Relaxed surfaces of Sr6F10S2BiCl (I4mm)

Miller indices refer to the conventional cell with roughly a = 4.0 Å, c = 44.5 Å. A slab's termination, or an adsorbate's site, needn't be the most stable one. Unless it was free, the lattice is the bulk crystal's, which may come from another functional.

A (001) slab (1 Bi, 1 Cl, 10 F, 2 S and 6 Sr atoms), relaxed in r2SCAN+rVV10 with the first 11 atoms held:
20
Lattice="4.0517 0 0 0 4.0517 0 0 0 34.9709" pbc="T T F"
F 2.026 0 13.06
F 0 2.026 13.06
Sr 2.026 2.026 14.523
F 2.026 0 15.956
F 0 2.026 15.956
Sr 0 0 17.418
F 2.026 0 18.852
F 0 2.026 18.852
Sr 2.026 2.026 20.315
F 2.026 0 21.738
F 0 2.026 21.738
Cl 0 0 7.591
Sr 2.026 2.026 8.747
F 2.026 0 10.177
F 0 2.026 10.177
Sr 0 0 11.61
Sr 0 0 23.179
S 2.026 2.026 24.336
Bi 2.026 2.026 26.79
S 0 0 26.975

A (100) slab (6 Bi, 6 Cl, 60 F, 12 S and 36 Sr atoms), relaxed in r2SCAN+rVV10 with the first 40 atoms held:
120
Lattice="4.0517 0 0 0 44.6224 0 0 0 25.5292" pbc="T T F"
F 2.026 1.417 11.752
Sr 0 2.865 11.752
F 2.026 4.299 11.752
F 2.026 7.195 11.752
Sr 0 8.657 11.752
F 2.026 10.091 11.752
F 2.026 12.977 11.752
Sr 0 14.427 11.752
S 0 18.51 11.752
Sr 0 22.304 11.752
F 2.026 23.728 11.752
F 2.026 26.611 11.752
Sr 0 28.073 11.752
F 2.026 29.507 11.752
F 2.026 32.402 11.752
Sr 0 33.865 11.752
F 2.026 35.288 11.752
S 0 37.922 11.752
Bi 0 40.408 11.752
Cl 0 43.561 11.752
F 0 1.417 13.777
F 0 4.299 13.777
Sr 2.026 5.762 13.777
F 0 7.195 13.777
F 0 10.091 13.777
Sr 2.026 11.554 13.777
F 0 12.977 13.777
S 2.026 15.611 13.777
Bi 2.026 18.097 13.777
Cl 2.026 21.25 13.777
F 0 23.728 13.777
Sr 2.026 25.176 13.777
F 0 26.611 13.777
F 0 29.507 13.777
Sr 2.026 30.969 13.777
F 0 32.402 13.777
F 0 35.288 13.777
Sr 2.026 36.739 13.777
S 2.026 40.821 13.777
Sr 2.026 44.615 13.777
F 2.026 14.062 6.909
F 2.026 22.203 6.857
F 2.026 4.331 7.659
F 2.026 7.431 7.7
F 2.026 10.202 7.71
Sr 0 14.874 7.746
F 2.026 26.482 7.714
F 2.026 29.268 7.705
F 2.026 32.416 7.671
S 0 37.996 7.747
F 2.026 1.615 7.759
Sr 0 2.895 7.784
Sr 0 8.759 7.807
S 0 18.319 7.829
Sr 0 21.558 7.761
Sr 0 27.948 7.815
Sr 0 33.849 7.794
F 2.026 35.155 7.764
Cl 0 43.538 7.812
Bi 0 40.404 7.862
F 0 23.594 9.433
F 0 13.023 9.459
Sr 2.026 0.021 9.574
Sr 2.026 5.789 9.615
Bi 2.026 18.089 9.635
Sr 2.026 30.939 9.626
Sr 2.026 36.725 9.639
S 2.026 40.878 9.601
F 0 1.499 9.74
F 0 4.365 9.731
F 0 7.274 9.7
Sr 2.026 11.6 9.697
Sr 2.026 25.102 9.713
F 0 29.442 9.694
F 0 32.364 9.723
F 0 35.259 9.736
F 0 10.172 9.761
S 2.026 15.576 9.809
F 0 26.508 9.76
Cl 2.026 21.188 9.886
Cl 0 43.499 15.643
S 0 37.887 15.72
Sr 0 2.791 15.817
F 2.026 4.196 15.77
F 2.026 7.13 15.836
F 2.026 10.053 15.806
F 2.026 12.947 15.793
F 2.026 23.81 15.789
F 2.026 26.676 15.798
F 2.026 29.585 15.829
F 2.026 32.483 15.768
Sr 0 33.911 15.832
Sr 0 8.628 15.903
Sr 0 14.414 15.89
S 0 18.567 15.928
Sr 0 28.1 15.914
Bi 0 40.4 15.894
Sr 0 22.333 15.955
F 2.026 1.283 16.096
F 2.026 35.335 16.071
Sr 2.026 5.637 17.714
Sr 2.026 11.537 17.735
Bi 2.026 18.093 17.667
Cl 2.026 21.226 17.717
Sr 2.026 25.206 17.745
Sr 2.026 31.07 17.722
S 2.026 40.63 17.7
F 0 4.17 17.815
F 0 6.956 17.824
F 0 12.844 17.766
S 2.026 15.685 17.782
F 0 23.926 17.771
F 0 29.742 17.829
F 0 32.513 17.819
Sr 2.026 37.185 17.783
Sr 2.026 43.87 17.769
F 0 10.105 17.858
F 0 26.642 17.87
F 0 36.373 18.62
F 0 44.515 18.672

A (107) slab (3 Bi, 3 Cl, 30 F, 6 S and 18 Sr atoms), relaxed in r2SCAN+rVV10 with the first 22 atoms held:
60
Lattice="4.0517 0 0 -2.0258 26.4364 0 0 0 25.5036" pbc="T T F"
S 0 6.928 10.965
S 2.026 3.395 11.119
F 2.026 0.085 11.416
F 2.026 23 11.578
F 0 19.469 11.734
F 2.026 15.938 11.891
F 0 12.418 12.054
Sr 0 1.309 12.194
Sr 0 24.234 12.363
Bi 2.026 5.493 12.453
Sr 2.026 20.703 12.519
Sr 0 17.172 12.675
Sr 2.026 13.641 12.831
Sr 0 10.13 13
F 2.026 25.435 13.126
F 0 21.913 13.288
F 2.026 18.382 13.444
F 0 14.851 13.6
F 2.026 11.332 13.764
Cl 2.026 8.154 14.144
S 0 4.755 14.384
S 2.026 1.221 14.539
S 2.026 5.425 7.755
F 2.026 2.162 7.974
F 2.026 25.143 8.153
F 0 21.668 8.311
F 2.026 18.187 8.456
F 0 14.642 8.621
Sr 0 3.336 8.776
Sr 0 26.368 8.95
Sr 2.026 22.907 9.098
Bi 2.026 7.35 9.175
Sr 0 19.438 9.252
Sr 2.026 15.975 9.395
F 0 1.094 9.712
Sr 0 12.521 9.707
F 0 24.062 9.889
F 2.026 20.573 10.036
F 0 17.07 10.171
F 2.026 13.626 10.282
Cl 2.026 10.499 10.399
F 0 24.382 14.886
F 2.026 20.822 14.98
F 0 17.286 15.12
F 2.026 13.779 15.249
F 0 10.299 15.394
Sr 2.026 25.689 15.565
Sr 0 22.087 15.792
Sr 2.026 18.53 15.945
Sr 0 14.985 16.112
Bi 2.026 3.016 16.31
Sr 2.026 11.441 16.275
Sr 0 7.904 16.534
F 2.026 23.3 16.499
F 0 19.723 16.678
F 2.026 16.199 16.833
F 0 12.702 16.986
F 2.026 9.255 17.187
S 0 1.807 17.532
Cl 2.026 6.099 17.472

A (105) slab (3 Bi, 3 Cl, 30 F, 6 S and 18 Sr atoms), relaxed in r2SCAN+rVV10 with the first 24 atoms held:
60
Lattice="4.0517 0 0 -2.0258 24.5028 0 0 0 27.9785" pbc="T T F"
F 2.026 5.117 12.145
F 0 20.043 12.247
Sr 0 15.284 12.312
Bi 2.026 10.616 12.417
Sr 0 6.437 12.745
F 0 1.652 12.797
F 2.026 16.581 12.9
Sr 2.026 2.984 13.401
F 0 22.68 13.444
Cl 2.026 13.487 13.72
F 0 4.279 13.99
Sr 2.026 24.011 14.049
F 2.026 19.206 14.092
S 0 10.155 14.432
F 2.026 0.814 14.641
F 0 15.743 14.745
Sr 0 20.537 14.696
S 2.026 6.678 15.079
Sr 2.026 17.062 15.343
F 2.026 21.843 15.289
F 2.026 3.442 15.834
F 0 18.368 15.936
Sr 0 13.61 16.001
Bi 2.026 8.941 16.106
S 2.026 9.913 7.777
F 2.026 6.696 8.47
Bi 2.026 12.085 8.842
Sr 0 7.995 9.023
F 0 3.296 9.137
Sr 2.026 4.603 9.711
F 0 24.361 9.78
Cl 2.026 14.849 10.238
Sr 0 1.15 10.349
F 0 5.902 10.341
F 2.026 20.922 10.403
S 0 11.787 10.622
F 2.026 2.47 11.002
Sr 0 22.181 10.99
F 0 17.48 11.208
S 2.026 8.339 11.413
Sr 2.026 18.696 11.593
F 2.026 23.528 11.644
Sr 0 4.772 16.3
F 2.026 24.482 16.507
F 2.026 14.914 16.688
Sr 2.026 1.28 17.075
Cl 2.026 11.861 17.208
F 0 20.979 17.154
F 0 2.667 17.618
Sr 2.026 22.304 17.722
F 2.026 17.467 17.828
S 0 8.565 17.91
F 0 23.616 18.317
Sr 0 18.829 18.367
F 0 13.87 18.655
Sr 2.026 15.339 19.02
F 2.026 20.109 18.966
Sr 0 11.346 19.296
F 0 16.584 19.616
F 2.026 11.784 20.378
